Relaxed structures: Fm-3m NaCl(100) on R-3m NaHoS2(10-14)

2 cells of NaCl(100) on 1 of NaHoS2(10-14), with [011] along [1-210]; the film is strained by +1.5% and +0.2% in the plane and −0.1% along its normal. The learned potential PET-MAD placed the film on the substrate, for up to three pairs of terminations. DFT then relaxed up to 6 Å on each side of the interface, with the rest of the substrate held and the rest of the film rigid, and the same atoms of each slab alone.

The interface (14 Cl, 7 Ho, 21 Na and 14 S atoms), relaxed in r2SCAN+rVV10:
56
Lattice="3.9324 0 0 0 7.9703 0 0 0 50.4" pbc="T T F"
S 1.969 6.377 6.953
Na 0.003 4.295 7.081
Ho 0.002 0.184 7.245
S 1.967 2.114 7.16
S 0 0.345 9.89
Ho 1.966 2.267 9.892
Na 1.965 6.213 9.881
S 3.931 4.143 9.982
Na 0 0.209 12.731
S 1.966 2.31 12.656
Ho 0 4.194 12.731
S 1.966 6.079 12.806
Na 1.966 2.15 15.53
S 0 4.25 15.454
Ho 1.966 6.135 15.53
S 0 0.049 15.605
Ho 0 0.105 18.328
Na 0 4.09 18.328
S 1.966 6.191 18.253
S 1.966 1.989 18.404
S 0 0.168 21.05
Ho 1.966 2.036 21.14
Na 1.966 6.039 21.14
S 0 3.92 21.191
S 1.966 2.147 23.875
Ho 3.932 4.075 23.866
Na 3.932 7.951 23.938
S 1.966 5.872 23.977
Na 1.965 1.933 26.697
Cl 3.932 3.962 26.684
Na 1.965 6.047 26.726
Cl 3.931 0.019 26.792
Na 3.93 0.013 29.525
Cl 1.965 2.017 29.508
Na 3.931 3.989 29.522
Cl 1.965 5.97 29.509
Cl 0 0.01 32.294
Na 1.966 2.002 32.294
Cl 0 3.995 32.294
Na 1.966 5.988 32.294
Na 0 0.01 35.067
Cl 1.966 2.002 35.067
Na 0 3.995 35.067
Cl 1.966 5.988 35.067
Cl 0 0.01 37.84
Na 1.966 2.002 37.84
Cl 0 3.995 37.84
Na 1.966 5.988 37.84
Na 0.011 0.015 40.631
Cl 1.968 2.001 40.6
Na 0.011 4 40.631
Cl 1.968 5.986 40.6
Na 1.97 2.001 43.332
Na 1.97 5.986 43.332
Cl 0.003 0.007 43.436
Cl 0.003 3.992 43.436

The strained slab of Fm-3m NaCl(100) alone (14 Cl and 14 Na atoms), relaxed in r2SCAN+rVV10:
28
Lattice="3.9324 0 0 0 7.9703 0 0 0 30.24" pbc="T T F"
Cl 0.008 0.013 6.751
Cl 0.005 4 6.761
Na 1.972 2.01 6.86
Na 1.973 5.992 6.859
Na 0.004 0.015 9.556
Cl 1.972 2.006 9.588
Na 0.006 4.001 9.555
Cl 1.971 5.994 9.589
Cl 0.005 0.017 12.347
Na 1.972 2.01 12.347
Cl 0.005 4.002 12.347
Na 1.972 5.995 12.347
Na 0.005 0.017 15.12
Cl 1.972 2.01 15.12
Na 0.005 4.002 15.12
Cl 1.972 5.995 15.12
Cl 0.005 0.017 17.893
Na 1.972 2.01 17.893
Cl 0.005 4.002 17.893
Na 1.972 5.995 17.893
Na 0.017 0.022 20.684
Cl 1.973 2.008 20.653
Na 0.017 4.007 20.684
Cl 1.973 5.994 20.653
Na 1.975 2.008 23.385
Na 1.975 5.994 23.385
Cl 0.008 0.014 23.489
Cl 0.008 3.999 23.489
